Relaxed structures: P4/mmm NbRu(111) on Pm-3m CoAl(110)

4 cells of NbRu(111) on 6 of CoAl(110), with [11-2] along [1-10]; the film is strained by −0.9% and −1.7% in the plane and +2.0% along its normal. The learned potential PET-MAD placed the film on the substrate, for up to three pairs of terminations. DFT then relaxed up to 6 Å on each side of the interface, with the rest of the substrate held and the rest of the film rigid, and the same atoms of each slab alone.

The interface (36 Al, 36 Co, 28 Nb and 28 Ru atoms), relaxed in r2SCAN+rVV10:
128
Lattice="0 7.9663 0 -8.4495 0 0 0 0 38.4" pbc="T T F"
Al -7.041 0.005 7.423
Al -4.224 0.005 7.423
Al -1.408 0.005 7.423
Al -7.041 3.988 7.423
Al -4.224 3.988 7.423
Al -1.408 3.988 7.423
Co -8.449 1.994 7.581
Co -5.632 1.994 7.581
Co -2.816 1.994 7.581
Co -8.449 5.978 7.581
Co -5.632 5.978 7.581
Co -2.816 5.978 7.581
Co -5.633 -0.001 9.518
Co -2.816 -0.001 9.518
Co 0 -0.001 9.518
Al -7.041 1.991 9.472
Al -4.225 1.991 9.472
Al -1.408 1.991 9.472
Co -5.633 3.982 9.518
Co -2.816 3.982 9.518
Co 0 3.982 9.518
Al -7.041 5.974 9.472
Al -4.225 5.974 9.472
Al -1.408 5.974 9.472
Al -7.042 0 11.466
Al -4.225 0 11.466
Al -1.409 0 11.466
Co -5.633 1.992 11.476
Co -2.816 1.992 11.476
Co 0 1.992 11.476
Al -7.042 3.983 11.466
Al -4.225 3.983 11.466
Al -1.409 3.983 11.466
Co -5.633 5.975 11.476
Co -2.816 5.975 11.476
Co 0 5.975 11.476
Co -2.824 3.982 13.45
Co -2.81 7.965 13.45
Co -8.445 0.003 13.467
Al -7.026 1.99 13.476
Al -4.234 1.992 13.465
Al -1.414 1.988 13.465
Co -8.444 3.978 13.461
Co -5.638 3.986 13.467
Al -7.057 5.974 13.476
Al -4.219 5.971 13.465
Al -1.399 5.975 13.465
Co -5.639 7.962 13.461
Al -4.205 0.004 15.412
Co -8.437 1.99 15.426
Co -2.838 1.988 15.437
Al -1.429 3.987 15.412
Co -5.646 5.973 15.426
Co -2.795 5.971 15.437
Co -5.621 1.984 15.495
Al -7.032 3.982 15.493
Al -4.244 3.963 15.473
Co -0.012 5.967 15.495
Al -1.39 7.947 15.473
Al -7.051 7.965 15.493
Al -1.41 1.976 17.343
Al -4.223 5.959 17.343
Co -2.794 3.947 17.387
Co -0.119 3.979 17.368
Co -2.839 7.931 17.387
Co -5.514 7.962 17.368
Al -7.1 2.034 17.514
Al -6.983 6.017 17.514
Co -5.629 3.97 17.573
Co -0.005 7.953 17.573
Al -4.134 1.992 17.889
Al -1.499 5.975 17.889
Ru -6.075 0.743 19.515
Ru -1.746 0.758 19.5
Ru -8.008 4.727 19.515
Ru -3.887 4.741 19.499
Nb -1.75 3.337 19.769
Nb -3.883 7.32 19.769
Nb -5.959 3.313 20.02
Nb -8.124 7.296 20.02
Ru -3.882 2.005 21.137
Ru -1.752 5.988 21.137
Ru -8.112 2.02 21.223
Ru -5.971 6.003 21.223
Nb -5.965 0.651 22.01
Nb -1.792 0.653 21.988
Nb -8.118 4.635 22.01
Nb -3.841 4.637 21.988
Ru -1.774 3.299 22.892
Ru -5.979 3.352 22.887
Ru -8.104 7.335 22.887
Ru -3.86 7.282 22.892
Nb -8.093 1.938 23.854
Nb -3.883 1.936 23.864
Nb -5.99 5.922 23.854
Nb -1.751 5.919 23.864
Ru -5.986 0.49 24.758
Ru -1.761 0.49 24.758
Ru -8.098 4.473 24.758
Ru -3.873 4.473 24.758
Nb -5.986 3.05 25.685
Nb -1.761 3.05 25.685
Nb -8.098 7.033 25.685
Nb -3.873 7.033 25.685
Ru -8.097 1.652 26.683
Ru -3.872 1.652 26.683
Ru -5.985 5.635 26.683
Ru -1.76 5.635 26.683
Nb -5.983 0.317 27.529
Nb -1.758 0.317 27.529
Nb -8.095 4.3 27.529
Nb -3.87 4.3 27.529
Ru -5.981 2.911 28.509
Ru -1.756 2.911 28.509
Ru -8.093 6.894 28.509
Ru -3.869 6.894 28.509
Nb -8.092 1.587 29.534
Nb -3.868 1.587 29.534
Nb -5.98 5.57 29.534
Nb -1.755 5.57 29.534
Ru -5.98 0.258 30.208
Ru -1.755 0.258 30.208
Ru -8.093 4.241 30.208
Ru -3.868 4.241 30.208
Nb -5.976 2.948 31.04
Nb -1.751 2.948 31.04
Nb -8.088 6.931 31.04
Nb -3.863 6.931 31.04

The strained slab of P4/mmm NbRu(111) alone (28 Nb and 28 Ru atoms), relaxed in r2SCAN+rVV10:
56
Lattice="0 7.9663 0 -8.4495 0 0 0 0 25.6" pbc="T T F"
Ru -5.984 0.985 7.103
Ru -1.759 0.991 7.108
Ru -8.094 4.968 7.109
Ru -3.874 4.968 7.109
Nb -5.984 3.588 7.603
Nb -1.759 3.595 7.601
Nb -8.097 7.574 7.599
Nb -3.872 7.574 7.599
Ru -8.096 2.327 8.62
Ru -3.872 2.327 8.62
Ru -5.984 6.311 8.616
Ru -1.759 6.31 8.613
Nb -5.984 0.946 9.501
Nb -1.76 0.946 9.503
Nb -8.097 4.93 9.508
Nb -3.871 4.93 9.508
Ru -8.097 7.603 10.345
Ru -3.872 7.602 10.345
Ru -5.984 3.613 10.351
Ru -1.76 3.61 10.353
Nb -8.096 2.147 11.384
Nb -3.873 2.147 11.384
Nb -5.985 6.131 11.383
Nb -1.759 6.131 11.382
Ru -5.985 0.632 12.284
Ru -1.76 0.632 12.284
Ru -8.097 4.615 12.284
Ru -3.872 4.615 12.284
Nb -5.985 3.192 13.21
Nb -1.76 3.192 13.21
Nb -8.097 7.176 13.21
Nb -3.872 7.176 13.21
Ru -8.096 1.795 14.209
Ru -3.871 1.795 14.209
Ru -5.984 5.778 14.209
Ru -1.759 5.778 14.209
Nb -5.982 0.459 15.055
Nb -1.757 0.459 15.055
Nb -8.094 4.442 15.055
Nb -3.869 4.442 15.055
Ru -5.98 3.054 16.035
Ru -1.755 3.054 16.035
Ru -8.092 7.037 16.035
Ru -3.867 7.037 16.035
Nb -8.091 1.73 17.06
Nb -3.867 1.73 17.06
Nb -5.979 5.713 17.06
Nb -1.754 5.713 17.06
Ru -5.979 0.401 17.733
Ru -1.754 0.401 17.733
Ru -8.091 4.384 17.733
Ru -3.867 4.384 17.733
Nb -5.975 3.091 18.565
Nb -1.75 3.091 18.565
Nb -8.087 7.074 18.565
Nb -3.862 7.074 18.565

The interface (36 Al, 36 Co, 28 Nb and 28 Ru atoms), relaxed in r2SCAN+rVV10:
128
Lattice="0 7.9663 0 -8.4495 0 0 0 0 38.4" pbc="T T F"
Al -7.041 0.005 7.422
Al -4.224 0.005 7.422
Al -1.408 0.005 7.422
Al -7.041 3.988 7.422
Al -4.224 3.988 7.422
Al -1.408 3.988 7.422
Co -8.449 1.994 7.581
Co -5.632 1.994 7.581
Co -2.816 1.994 7.581
Co -8.449 5.978 7.581
Co -5.632 5.978 7.581
Co -2.816 5.978 7.581
Co -5.633 -0.001 9.518
Co -2.816 -0.001 9.518
Co 0 -0.001 9.518
Al -7.041 1.991 9.472
Al -4.225 1.991 9.472
Al -1.408 1.991 9.472
Co -5.633 3.982 9.518
Co -2.816 3.982 9.518
Co 0 3.982 9.518
Al -7.041 5.974 9.472
Al -4.225 5.974 9.472
Al -1.408 5.974 9.472
Al -7.042 0 11.465
Al -4.225 0 11.465
Al -1.409 0 11.465
Co -5.633 1.992 11.475
Co -2.816 1.992 11.475
Co 0 1.992 11.475
Al -7.042 3.983 11.465
Al -4.225 3.983 11.465
Al -1.409 3.983 11.465
Co -5.633 5.975 11.475
Co -2.816 5.975 11.475
Co 0 5.975 11.475
Co -5.619 0.006 13.444
Co -5.646 3.989 13.444
Co -2.817 0.004 13.452
Co -0.012 0.002 13.453
Al -7.04 2 13.472
Al -4.224 1.994 13.478
Al -1.411 1.995 13.481
Co -8.448 3.987 13.452
Co -2.804 3.986 13.453
Al -7.041 5.978 13.477
Al -4.225 5.983 13.472
Al -1.406 5.978 13.481
Al -7.022 0.01 15.363
Al -4.243 3.993 15.363
Al -4.189 0.011 15.463
Al -1.459 0.008 15.454
Co -5.637 2.007 15.464
Co -2.815 2.003 15.487
Co -0.001 1.993 15.466
Al -7.077 3.994 15.463
Al -1.356 3.991 15.454
Co -5.628 5.991 15.464
Co -2.815 5.976 15.466
Co 0 5.986 15.487
Co -8.415 0.017 17.238
Co -2.849 4 17.239
Co -5.629 0.042 17.295
Co -5.636 4.025 17.294
Co -2.839 0.035 17.531
Co -8.425 4.019 17.533
Al -7.061 1.962 17.644
Al -1.392 2.014 17.612
Al -4.247 2.097 17.649
Al -4.204 5.944 17.643
Al -1.423 5.998 17.612
Al -7.018 6.079 17.647
Nb -4.899 0.051 19.476
Nb -2.586 3.943 19.481
Nb -6.359 4.033 19.476
Nb -0.223 7.925 19.481
Ru -0.255 2.816 20.022
Ru -2.554 6.801 20.022
Ru -4.527 2.483 20.539
Ru -6.731 6.464 20.538
Nb -2.309 1.134 21.107
Nb -0.5 5.116 21.107
Nb -6.902 1.26 21.278
Nb -4.356 5.244 21.279
Ru -6.69 3.892 22.098
Ru -4.568 7.875 22.099
Ru -2.435 3.565 22.292
Ru -0.373 7.547 22.292
Nb -0.213 2.319 23.022
Nb -2.595 6.303 23.024
Nb -4.725 2.285 23.082
Nb -6.533 6.267 23.082
Ru -2.457 0.955 23.937
Ru -0.352 4.936 23.938
Ru -6.718 0.745 24.094
Ru -4.54 4.728 24.094
Nb -6.685 3.454 24.923
Nb -2.46 3.454 24.923
Nb -4.573 7.437 24.923
Nb -0.348 7.437 24.923
Ru -4.573 2.031 25.85
Ru -0.348 2.031 25.85
Ru -6.685 6.014 25.85
Ru -2.46 6.014 25.85
Nb -6.683 0.67 26.728
Nb -2.458 0.67 26.728
Nb -4.571 4.653 26.728
Nb -0.346 4.653 26.728
Ru -6.682 3.284 27.753
Ru -2.457 3.284 27.753
Ru -4.569 7.267 27.753
Ru -0.344 7.267 27.753
Nb -4.568 1.971 28.653
Nb -0.343 1.971 28.653
Nb -6.681 5.954 28.653
Nb -2.456 5.954 28.653
Ru -6.679 0.588 29.43
Ru -2.454 0.588 29.43
Ru -4.566 4.571 29.43
Ru -0.342 4.571 29.43
Nb -6.678 3.314 30.553
Nb -2.453 3.314 30.553
Nb -4.565 7.298 30.553
Nb -0.341 7.298 30.553
Ru -4.568 1.888 31.061
Ru -0.343 1.888 31.061
Ru -6.68 5.872 31.061
Ru -2.455 5.872 31.061

The strained slab of P4/mmm NbRu(111) alone (28 Nb and 28 Ru atoms), relaxed in r2SCAN+rVV10:
56
Lattice="0 7.9663 0 -8.4495 0 0 0 0 25.6" pbc="T T F"
Nb -4.653 0.004 7.021
Nb -6.596 3.986 7.022
Nb -0.243 0.069 7.133
Nb -2.555 4.053 7.132
Ru -0.341 2.84 7.784
Ru -2.458 6.823 7.783
Ru -4.569 2.636 7.914
Ru -6.679 6.619 7.915
Nb -2.317 1.323 8.622
Nb -6.825 1.361 8.643
Nb -4.422 5.344 8.643
Nb -0.483 5.306 8.623
Ru -4.562 0.095 9.51
Ru -6.686 4.079 9.511
Ru -2.477 3.724 9.746
Ru -0.323 7.708 9.744
Nb -4.745 2.448 10.553
Nb -0.184 2.505 10.552
Nb -6.503 6.432 10.553
Nb -2.615 6.487 10.551
Ru -2.457 1.127 11.395
Ru -0.341 5.111 11.394
Ru -6.704 0.907 11.585
Ru -4.545 4.89 11.585
Nb -6.68 3.594 12.431
Nb -2.455 3.594 12.431
Nb -4.568 7.577 12.431
Nb -0.343 7.577 12.431
Ru -4.568 2.171 13.357
Ru -0.343 2.171 13.357
Ru -6.68 6.154 13.357
Ru -2.455 6.154 13.357
Nb -6.678 0.81 14.235
Nb -2.454 0.81 14.235
Nb -4.566 4.793 14.235
Nb -0.341 4.793 14.235
Ru -6.677 3.424 15.26
Ru -2.452 3.424 15.26
Ru -4.564 7.407 15.26
Ru -0.34 7.407 15.26
Nb -4.563 2.111 16.161
Nb -0.338 2.111 16.161
Nb -6.676 6.094 16.161
Nb -2.451 6.094 16.161
Ru -6.674 0.728 16.938
Ru -2.449 0.728 16.938
Ru -4.561 4.711 16.938
Ru -0.336 4.711 16.938
Nb -6.673 3.454 18.061
Nb -2.448 3.454 18.061
Nb -4.56 7.437 18.061
Nb -0.336 7.437 18.061
Ru -4.563 2.028 18.569
Ru -0.338 2.028 18.569
Ru -6.675 6.011 18.569
Ru -2.45 6.011 18.569
